Relaxed surfaces of Hf4GeN3 (P63/mmc)

Miller indices refer to the conventional cell with roughly a = 3.2 Å, c = 23.6 Å. A slab's termination, or an adsorbate's site, needn't be the most stable one. Unless it was free, the lattice is the bulk crystal's, which may come from another functional.

A (10-10) slab (8 Ge, 32 Hf and 24 N atoms), relaxed in r2SCAN+rVV10 with the first 40 atoms held:
64
Lattice="3.205 0 0 0 23.8755 0 0 0 30.7282" pbc="T T F"
Hf 1.602 1.345 12.126
Hf 1.602 10.593 12.126
N 1.602 14.509 12.126
N 1.602 21.304 12.126
N 0 2.571 13.051
N 0 9.366 13.051
Hf 0 13.283 13.051
Ge 0 17.907 13.051
Hf 0 22.531 13.051
N 1.602 0 13.976
Hf 1.602 3.861 13.976
Hf 1.602 8.077 13.976
N 1.602 11.938 13.976
Hf 1.602 15.799 13.976
Hf 1.602 20.014 13.976
Hf 0 1.345 14.902
Ge 0 5.969 14.902
Hf 0 10.593 14.902
N 0 14.509 14.902
N 0 21.304 14.902
N 1.602 2.571 15.827
N 1.602 9.366 15.827
Hf 1.602 13.283 15.827
Ge 1.602 17.907 15.827
Hf 1.602 22.531 15.827
N 0 0 16.752
Hf 0 3.861 16.752
Hf 0 8.077 16.752
N 0 11.938 16.752
Hf 0 15.799 16.752
Hf 0 20.014 16.752
Hf 1.602 1.345 17.677
Ge 1.602 5.969 17.677
Hf 1.602 10.593 17.677
N 1.602 14.509 17.677
N 1.602 21.304 17.677
N 0 2.571 18.602
N 0 9.366 18.602
Hf 0 13.283 18.602
Hf 0 22.531 18.602
Ge 0 17.907 7.644
Hf 1.602 15.785 8.582
Hf 1.602 20.028 8.582
N 0 14.426 9.295
N 0 21.388 9.295
Ge 1.602 17.907 10.268
Hf 1.602 13.29 10.359
Hf 1.602 22.523 10.359
N 0 0.068 11.177
N 0 11.87 11.177
Hf 0 15.798 11.229
Hf 0 20.015 11.229
Hf 1.602 3.86 19.499
Hf 1.602 8.077 19.499
N 1.602 12.006 19.551
N 1.602 23.807 19.551
Hf 0 1.352 20.369
Hf 0 10.585 20.369
Ge 0 5.969 20.46
N 1.602 2.488 21.433
N 1.602 9.45 21.433
Hf 0 3.847 22.146
Hf 0 8.091 22.146
Ge 1.602 5.969 23.085

A (10-11) slab (8 Ge, 32 Hf and 24 N atoms), relaxed in r2SCAN+rVV10 with the first 41 atoms held:
64
Lattice="3.205 0 0 1.6025 24.0363 0 0 0 30.8391" pbc="T T F"
Hf 1.602 0.588 11.777
Ge 1.602 17.253 11.852
N 3.205 11.217 12.081
Hf 1.602 21.846 12.386
Hf 3.205 15.052 12.527
N 3.205 1.7 12.838
Hf 1.602 9.774 12.845
Hf 3.205 19.239 13.014
N 1.602 13.664 13.297
N 3.205 23.075 13.46
N 3.205 8.449 13.622
Hf 1.602 2.874 13.906
Hf 3.205 12.339 14.075
N 1.602 20.414 14.082
Hf 1.602 7.061 14.393
Hf 3.205 0.268 14.534
Ge 3.205 16.932 14.609
N 1.602 10.896 14.838
Ge 3.205 4.861 15.068
Hf 3.205 21.525 15.143
Hf 1.602 14.732 15.284
N 1.602 1.379 15.595
Hf 3.205 9.454 15.602
Hf 1.602 18.919 15.771
N 3.205 13.344 16.054
N 1.602 22.754 16.217
N 1.602 8.128 16.379
Hf 3.205 2.553 16.663
Hf 1.602 12.019 16.832
N 3.205 20.093 16.839
Hf 3.205 6.741 17.15
Hf 3.205 23.983 17.291
Ge 1.602 16.612 17.366
N 3.205 10.576 17.595
Ge 1.602 4.54 17.825
Hf 1.602 21.205 17.9
Hf 3.205 14.411 18.041
N 3.205 1.059 18.352
Hf 1.602 9.133 18.359
N 1.602 13.023 18.811
N 3.205 22.434 18.974
Hf 3.205 19.948 7.699
Ge 3.205 17.485 8.618
N 1.602 21.121 8.591
Hf 3.205 22.15 9.747
Hf 1.602 15.41 9.931
Hf 1.602 19.455 10.28
N 3.205 13.959 10.457
N 1.602 23.479 10.707
N 3.205 20.712 11.326
Hf 1.602 12.699 11.385
N 3.205 7.829 19.16
Hf 1.602 2.249 19.389
Hf 3.205 11.621 19.468
Hf 1.602 6.429 19.885
Hf 1.602 23.711 19.977
N 1.602 10.3 20.361
Ge 3.205 4.233 20.588
Hf 3.205 8.816 21.046
N 1.602 0.671 21.16
Hf 3.205 1.944 22.025
N 1.602 7.573 21.968
Hf 3.205 6.137 22.521
Ge 1.602 3.932 23.213

A (10-12) slab (8 Ge, 32 Hf and 24 N atoms), relaxed in r2SCAN+rVV10 with the first 38 atoms held:
64
Lattice="3.205 0 0 0 24.5123 0 0 0 30.2661" pbc="T T F"
Hf 0 14.131 11.952
N 0 7.447 12.298
Hf 0 23.727 12.284
N 1.602 12.666 12.561
Hf 1.602 20.898 12.576
Hf 1.602 5.981 12.907
Hf 0 18.237 12.907
Hf 0 11.261 13.185
Ge 0 3.719 13.331
N 1.602 0.2 13.463
N 1.602 9.742 13.781
N 0 21.998 13.781
N 1.602 19.284 14.1
Ge 0 15.765 14.232
Hf 0 8.222 14.378
Hf 0 1.247 14.656
Hf 1.602 13.503 14.656
N 1.602 6.818 15.001
Hf 1.602 23.098 14.987
N 0 12.037 15.265
Hf 0 20.269 15.279
Hf 0 5.353 15.61
Hf 1.602 17.609 15.61
Hf 1.602 10.633 15.888
Ge 1.602 3.09 16.034
N 0 24.084 16.166
N 0 9.113 16.485
N 1.602 21.369 16.485
N 0 18.655 16.804
Ge 1.602 15.137 16.935
Hf 1.602 7.594 17.081
Hf 1.602 0.618 17.359
Hf 0 12.874 17.359
N 0 6.19 17.705
Hf 0 22.47 17.691
N 1.602 11.409 17.968
Hf 1.602 19.641 17.983
Hf 1.602 4.724 18.314
Hf 0 19.53 7.704
Ge 0 16.975 8.33
N 1.602 20.611 8.716
Hf 1.602 14.76 9.401
N 0 13.264 9.769
Hf 0 21.497 9.979
Hf 1.602 18.77 10.209
Hf 1.602 11.911 10.554
N 0 10.334 11.056
N 1.602 22.711 11.083
N 0 19.897 11.394
Ge 1.602 16.404 11.483
Hf 1.602 8.929 11.803
Hf 0 9.926 18.464
Ge 0 2.451 18.783
N 1.602 23.471 18.872
N 1.602 8.522 19.21
N 0 20.656 19.183
Hf 0 6.944 19.712
Hf 0 0.086 20.057
Hf 1.602 21.871 20.287
N 1.602 5.592 20.497
Hf 0 4.095 20.865
N 0 22.757 21.55
Ge 1.602 1.88 21.936
Hf 1.602 23.838 22.562

A (10-13) slab (8 Ge, 32 Hf and 24 N atoms), relaxed in r2SCAN+rVV10 with the first 25 atoms held:
64
Lattice="3.205 0 0 1.6025 25.2858 0 0 0 28.026" pbc="T T F"
N 1.602 11.567 11.802
Hf 3.205 10.104 12.272
N 1.602 8.53 12.703
Hf 3.205 17.07 12.742
Hf 1.602 19.751 12.697
Hf 3.205 22.595 12.709
Hf 1.602 25.276 12.664
Hf 3.205 6.955 13.133
N 1.602 5.492 13.603
Ge 3.205 14.471 13.795
Hf 1.602 12.176 13.974
N 1.602 17.983 14.04
N 3.205 20.716 14.013
N 1.602 23.449 13.986
Hf 3.205 3.97 14.052
Ge 1.602 1.675 14.231
N 3.205 10.653 14.423
Hf 1.602 9.19 14.893
N 3.205 7.616 15.323
Hf 3.205 18.837 15.317
Hf 1.602 21.681 15.329
Hf 3.205 24.362 15.284
Hf 1.602 16.156 15.362
Hf 1.602 6.041 15.754
N 3.205 4.578 16.224
Hf 3.205 18.839 7.635
Ge 3.205 16.273 8.095
N 1.602 19.769 8.769
Hf 1.602 13.996 8.919
N 3.205 12.471 9.111
Hf 1.602 11.049 9.729
Hf 3.205 20.656 10.028
N 3.205 9.436 10.054
Hf 1.602 17.871 10.123
Hf 1.602 23.441 10.242
Hf 1.602 7.951 10.632
N 3.205 6.447 10.895
Ge 1.602 15.399 11.153
Ge 3.205 2.63 11.433
Hf 3.205 13.083 11.399
N 3.205 18.894 11.388
N 1.602 21.63 11.423
N 3.205 24.399 11.363
Hf 1.602 4.965 11.453
Hf 1.602 3.068 16.628
Hf 3.205 11.185 16.572
Ge 1.602 13.521 16.588
N 3.205 17.04 16.592
N 1.602 19.789 16.635
N 3.205 22.531 16.634
Ge 3.205 0.763 16.854
N 1.602 9.703 17.13
Hf 3.205 8.199 17.393
Hf 1.602 18.058 17.922
Hf 1.602 23.595 17.88
N 1.602 6.715 17.971
Hf 3.205 20.748 18.096
Hf 3.205 5.106 18.296
N 1.602 3.686 18.912
N 3.205 18.838 18.906
Hf 3.205 2.162 19.102
N 1.602 21.736 19.266
Ge 3.205 25.185 19.916
Hf 3.205 22.643 20.41
